Relaxed surfaces of W3S14 (P3)

Miller indices refer to the conventional cell with roughly a = 9.4 Å, c = 15.5 Å. A slab's termination, or an adsorbate's site, needn't be the most stable one. Unless it was free, the lattice is the bulk crystal's, which may come from another functional.

A (0001) slab (42 S and 9 W atoms), relaxed in r2SCAN+rVV10 with the first 12 atoms held:
51
Lattice="9.3414 0 0 -4.6707 8.0899 0 0 0 27.2071" pbc="T T F"
S 3.318 0.614 11.667
S 7.15 2.566 11.667
S 3.544 4.909 11.667
S -1.699 4.235 12.745
S 1.853 4.502 12.745
S -0.154 7.444 12.745
S 7.464 0.938 12.874
S 1.751 1.157 12.874
S 4.797 5.995 12.874
S 5.721 0.556 13.876
S 2.292 2.857 13.876
S 5.999 4.676 13.876
S 2.366 0.536 7.247
S 7.694 1.781 7.247
S 3.952 5.773 7.247
S -0.7 3.26 8.317
S 2.197 5.854 8.317
S -1.497 7.066 8.317
S 6.169 1.014 8.397
S 2.464 2.24 8.397
S 5.379 4.836 8.397
S 0.721 2.347 9.498
S -2.999 6.292 9.498
S 2.278 7.541 9.498
S 0.001 1.799 16.882
S 3.118 1.788 16.895
S 6.234 1.807 16.895
S -1.553 4.493 16.889
S 1.556 4.499 16.889
S 4.66 4.496 16.895
S -3.113 7.19 16.882
S -0.003 7.188 16.889
S 3.112 7.192 16.882
W 0 0 18.467
W 6.228 0.002 18.468
W -1.552 2.698 18.475
W 1.558 2.696 18.468
W 4.671 2.697 18.475
W 0 5.393 18.475
W 3.11 5.397 18.475
W 6.226 5.392 18.468
W -1.558 8.085 18.475
S 0.004 1.796 20.052
S 3.113 1.796 20.054
S 6.23 1.798 20.054
S -1.559 4.496 20.055
S 1.556 4.492 20.055
S 4.67 4.496 20.054
S -3.118 7.188 20.052
S 0.002 7.192 20.055
S 3.113 7.196 20.052

A (0001) slab (42 S and 9 W atoms), relaxed in r2SCAN+rVV10 with the first 27 atoms held:
51
Lattice="9.3414 0 0 -4.6707 8.0899 0 0 0 27.9179" pbc="T T F"
S 0.001 1.8 12.385
S 3.116 1.777 12.395
S 6.245 1.81 12.395
S -1.543 4.49 12.399
S 1.554 4.509 12.399
S 4.652 4.503 12.395
S -3.113 7.189 12.385
S -0.011 7.181 12.399
S 3.111 7.191 12.385
W 6.221 0.003 13.95
W 1.562 2.701 13.95
W 4.671 2.697 13.942
W 6.228 5.387 13.95
W 0 0 13.955
W -1.549 2.698 13.969
W 0 5.393 13.976
W 3.109 5.399 13.969
W -1.56 8.083 13.969
S 0.019 1.799 15.52
S 3.121 1.809 15.514
S 6.214 1.798 15.514
S -1.563 4.493 15.54
S 1.561 4.49 15.54
S 4.677 4.483 15.514
S -3.122 7.174 15.52
S 0.002 7.197 15.54
S 3.103 7.207 15.52
S 3.214 0.688 7.148
S 7.138 2.44 7.148
S 3.66 4.962 7.148
S -1.62 4.08 8.246
S 1.947 4.647 8.246
S -0.327 7.453 8.246
S 7.389 0.767 8.321
S 1.64 1.307 8.321
S 4.983 6.016 8.321
S 5.65 0.475 9.384
S 2.257 2.959 9.384
S 6.105 4.656 9.384
S 2.412 0.286 18.527
S 7.888 1.945 18.527
S 3.713 5.858 18.527
S -0.34 3.317 19.58
S 1.968 6.137 19.58
S -1.628 6.726 19.58
S 6.278 1.358 19.669
S 2.707 1.974 19.669
S 5.027 4.758 19.669
S 0.991 2.28 20.762
S -3.191 6.092 20.762
S 2.201 7.808 20.762

A (0001) slab (84 S and 18 W atoms), relaxed in r2SCAN+rVV10 with the first 60 atoms held:
102
Lattice="9.3414 0 0 -4.6707 8.0899 0 0 0 43.1849" pbc="T T F"
W 6.221 0.003 13.95
W 1.562 2.701 13.95
W 4.671 2.697 13.942
W 6.228 5.387 13.95
W 0 0 13.955
W -1.549 2.698 13.969
W 0 5.393 13.976
W 3.109 5.399 13.969
W -1.56 8.083 13.969
S 0.019 1.799 15.52
S 3.121 1.809 15.514
S 6.214 1.798 15.514
S -1.563 4.493 15.54
S 1.561 4.49 15.54
S 4.677 4.483 15.514
S -3.122 7.174 15.52
S 0.002 7.197 15.54
S 3.103 7.207 15.52
S 2.289 0.427 18.34
S 7.827 1.769 18.34
S 3.896 5.894 18.34
S -0.54 3.265 19.328
S 2.113 5.99 19.328
S -1.573 6.925 19.328
S 6.217 1.134 19.433
S 2.544 2.139 19.433
S 5.251 4.817 19.433
S 0.839 2.37 20.548
S -3.037 6.178 20.548
S 2.198 7.631 20.548
S 3.318 0.614 22.637
S 7.15 2.566 22.637
S 3.544 4.909 22.637
S -1.699 4.235 23.715
S 1.853 4.502 23.715
S -0.154 7.444 23.715
S 7.464 0.938 23.844
S 1.751 1.157 23.844
S 4.797 5.995 23.844
S 5.721 0.556 24.846
S 2.292 2.857 24.846
S 5.999 4.676 24.846
S 0.001 1.8 27.652
S 3.116 1.777 27.662
S 6.245 1.81 27.662
S -1.543 4.49 27.666
S 1.554 4.509 27.666
S 4.652 4.503 27.662
S -3.113 7.189 27.652
S -0.011 7.181 27.666
S 3.111 7.191 27.652
W 0 0 29.222
W 6.221 0.003 29.217
W -1.549 2.698 29.236
W 1.562 2.701 29.217
W 4.671 2.697 29.209
W 0 5.393 29.243
W 3.109 5.399 29.236
W 6.228 5.387 29.217
W -1.56 8.083 29.236
S 3.199 0.7 7.12
S 7.136 2.42 7.12
S 3.677 4.97 7.12
S -1.61 4.057 8.216
S 1.962 4.667 8.216
S -0.352 7.456 8.216
S 7.375 0.747 8.295
S 1.63 1.33 8.295
S 5.008 6.013 8.295
S 5.633 0.468 9.356
S 2.259 2.978 9.356
S 6.12 4.645 9.356
S 0.002 1.8 12.37
S 3.114 1.782 12.372
S 6.242 1.806 12.372
S -1.544 4.49 12.383
S 1.554 4.508 12.383
S 4.657 4.502 12.372
S -3.113 7.189 12.37
S -0.01 7.182 12.383
S 3.111 7.192 12.37
S 0.017 1.798 30.804
S 3.118 1.805 30.803
S 6.219 1.798 30.803
S -1.562 4.494 30.822
S 1.56 4.491 30.822
S 4.675 4.487 30.803
S -3.122 7.176 30.804
S 0.002 7.196 30.822
S 3.105 7.206 30.804
S 2.416 0.256 33.829
S 7.912 1.964 33.829
S 3.685 5.87 33.829
S -0.298 3.32 34.887
S 1.944 6.171 34.887
S -1.646 6.688 34.887
S 6.298 1.396 34.975
S 2.731 1.938 34.975
S 4.983 4.756 34.975
S 1.017 2.262 36.066
S -3.22 6.079 36.066
S 2.204 7.839 36.066

A (0001) slab (84 S and 18 W atoms), relaxed in r2SCAN+rVV10 with the first 60 atoms held:
102
Lattice="9.3414 0 0 -4.6707 8.0899 0 0 0 42.4741" pbc="T T F"
S -1.699 4.235 12.745
S 1.853 4.502 12.745
S -0.154 7.444 12.745
S 7.464 0.938 12.874
S 1.751 1.157 12.874
S 4.797 5.995 12.874
S 5.721 0.556 13.876
S 2.292 2.857 13.876
S 5.999 4.676 13.876
S 0.001 1.8 16.682
S 3.116 1.777 16.691
S 6.245 1.81 16.691
S -1.543 4.49 16.695
S 1.554 4.509 16.695
S 4.652 4.503 16.691
S -3.113 7.189 16.682
S -0.011 7.181 16.695
S 3.111 7.191 16.682
W 6.221 0.003 18.247
W 1.562 2.701 18.247
W 4.671 2.697 18.239
W 6.228 5.387 18.247
W 0 0 18.252
W -1.549 2.698 18.266
W 0 5.393 18.273
W 3.109 5.399 18.266
W -1.56 8.083 18.266
S 0.019 1.799 19.817
S 3.121 1.809 19.811
S 6.214 1.798 19.811
S -1.563 4.493 19.837
S 1.561 4.49 19.837
S 4.677 4.483 19.811
S -3.122 7.174 19.817
S 0.002 7.197 19.837
S 3.103 7.207 19.817
S 2.289 0.427 22.637
S 7.827 1.769 22.637
S 3.896 5.894 22.637
S -0.54 3.265 23.625
S 2.113 5.99 23.625
S -1.573 6.925 23.625
S 6.217 1.134 23.729
S 2.544 2.139 23.729
S 5.251 4.817 23.729
S 0.839 2.37 24.845
S -3.037 6.178 24.845
S 2.198 7.631 24.845
S 3.318 0.614 26.934
S 7.15 2.566 26.934
S 3.544 4.909 26.934
S -1.699 4.235 28.012
S 1.853 4.502 28.012
S -0.154 7.444 28.012
S 7.464 0.938 28.141
S 1.751 1.157 28.141
S 4.797 5.995 28.141
S 5.721 0.556 29.143
S 2.292 2.857 29.143
S 5.999 4.676 29.143
S 2.347 0.555 7.252
S 7.687 1.755 7.252
S 3.978 5.78 7.252
S -0.732 3.251 8.322
S 2.221 5.83 8.322
S -1.489 7.098 8.322
S 6.158 0.981 8.392
S 2.441 2.266 8.392
S 5.413 4.842 8.392
S 0.706 2.366 9.504
S -2.975 6.295 9.504
S 2.268 7.518 9.504
S 3.313 0.612 11.642
S 7.155 2.563 11.642
S 3.544 4.915 11.642
S 0.001 1.799 32.146
S -3.113 7.189 32.146
S 3.112 7.192 32.146
S 3.119 1.787 32.159
S 6.234 1.807 32.159
S -1.553 4.493 32.153
S 1.556 4.499 32.153
S 4.659 4.495 32.159
S -0.004 7.188 32.153
W 0 0 33.73
W 6.227 0.002 33.731
W -1.552 2.698 33.738
W 1.558 2.696 33.731
W 4.671 2.697 33.738
W 0 5.393 33.738
W 3.11 5.397 33.738
W 6.226 5.392 33.731
W -1.558 8.085 33.738
S 0.005 1.796 35.315
S 3.113 1.796 35.318
S 6.23 1.798 35.318
S -1.558 4.496 35.318
S 1.556 4.492 35.318
S 4.669 4.496 35.318
S -3.118 7.188 35.315
S 0.002 7.192 35.318
S 3.113 7.196 35.315
